Sr2BeSb2 (Cmc21)

This crystal was built from Sr2BeP2 (Cmc21; itself a constructed crystal) by replacing P by Sb.

Structure relaxed by r2SCAN in our DFT code. Relaxed separately: PBEsol (our DFT code), the machine-learned potential PET-OMat-S and rMS-RPBEl (VASP).

Computing times, on virtual CPUs of a shared AMD EPYC server
Method | k-points | One run
r2SCAN (our DFT code) | 8×4×8 | 3 min on 1 CPU
PBEsol (our DFT code) | 8×4×8 | 1.8 min on 1 CPU
rMS-RPBEl (VASP) | 8×4×8 | not given
revTPSS (VASP) | 8×4×8 | not given
HSE06 (our DFT code) | 8×4×8 | 88 s on 12 CPUs
HSE12s (our DFT code) | 8×4×8 | 91 s on 12 CPUs
PET-OMat-S | n/a | under 1 s on 1 CPU
One run is the wall time to compute the 10-atom cell from scratch, at fixed geometry with those k-points, plus any analysis of its bands, orbitals and charges, which differs between methods.

rMS-RPBEl is a regularised meta-GGA “made simple”, meant for molecules on metals. The density of states is a broadened average over interpolated bands, and can be 20% or more from the value at the Fermi level itself.

The crystal is orthorhombic (Cmc21). Its primitive cell in POSCAR format:
Sr2BeSb2
1.0
4.4079 0 0
0 0 7.884
2.204 -9.2298 0
Be Sb Sr
2 4 4
Direct
0.3744 0.5749 0.2511
0.6256 0.0749 0.7489
0.1554 0.2181 0.6891
0.8446 0.7181 0.3109
0.4205 0.2875 0.1591
0.5795 0.7876 0.8409
0.0187 0.506 0.9626
0.9813 0.006 0.0374
0.212 0.8038 0.5759
0.788 0.3038 0.4241

Property | r2SCAN | PBEsol | PET-OMat-S | rMS-RPBEl
Formation energy (eV/atom) | −0.874 | −0.704 | −0.683 | −0.705
Volume per atom (Å³) | 32.08 | 30.74 | 32.44 | 33.10
Bulk modulus (GPa) | n/a | 35 | 32 | n/a
Density of states at E_F (states/eV per atom) | 0.06 | 0.10 | n/a | 0.08
Shear modulus (GPa) | n/a | 19 | 16 | n/a
Debye temperature from elasticity (K) | n/a | 214 | 200 | n/a
Highest phonon at Γ (cm⁻¹) | 485 | 481 | 467 | n/a

It has no band gap in r2SCAN, and the states at the Fermi level are mainly Sb p and Sr d. It has none in HSE12s either.

At 0 K, r2SCAN finds no imaginary vibration at the zone centre.